Relaxed surfaces of Y2Sc2SiSnO (P4/nmm)

Miller indices refer to the conventional cell with roughly a = 4.2 Å, c = 16.8 Å. A slab's termination, or an adsorbate's site, needn't be the most stable one. Unless it was free, the lattice is the bulk crystal's, which may come from another functional.

A (001) slab (2 O, 4 Sc, 2 Si, 2 Sn and 4 Y atoms), relaxed in RPBE:
14
Lattice="4.2666 0 0 0 4.2666 0 0 0 29.8384" pbc="T T F"
Y 1.067 1.067 7.644
Sn 3.2 3.2 8.111
Sc 3.2 1.067 10.49
Sc 1.067 3.2 10.49
Si 3.2 3.2 12.157
Y 1.067 1.067 13.981
O 3.2 1.067 14.919
O 1.067 3.2 14.919
Y 3.2 3.2 15.857
Si 1.067 1.067 17.682
Sc 3.2 1.067 19.349
Sc 1.067 3.2 19.349
Sn 1.067 1.067 21.727
Y 3.2 3.2 22.194

A (001) slab with N added as an adsorbate (1 N, 4 O, 8 Sc, 4 Si, 4 Sn and 8 Y atoms), relaxed in RPBE with the first 20 atoms held:
29
Lattice="4.2666 4.2666 0 -4.2666 4.2666 0 0 0 29.8384" pbc="T T F"
Y 1.067 1.067 6.394
Y 1.067 5.333 6.394
Sn -1.067 3.2 6.861
Sn 3.2 3.2 6.861
Sc -1.067 1.067 9.24
Sc -3.2 3.2 9.24
Sc 1.067 3.2 9.24
Sc -1.067 5.333 9.24
Si -1.067 3.2 10.907
Si 3.2 3.2 10.907
Y 1.067 1.067 12.731
Y 1.067 5.333 12.731
O -1.067 1.067 13.669
O -3.2 3.2 13.669
O 1.067 3.2 13.669
O -1.067 5.333 13.669
Y -1.067 3.2 14.607
Y 3.2 3.2 14.607
Si 1.067 1.067 16.432
Si 1.067 5.333 16.432
Sc -1.067 1.095 18.113
Sc -3.172 3.2 18.113
Sc 1.038 3.2 18.113
Sc -1.067 5.305 18.113
N -1.067 3.2 18.495
Sn 1.067 1.067 20.545
Sn 1.067 5.333 20.545
Y -1.067 3.2 20.823
Y 3.2 3.2 21.001
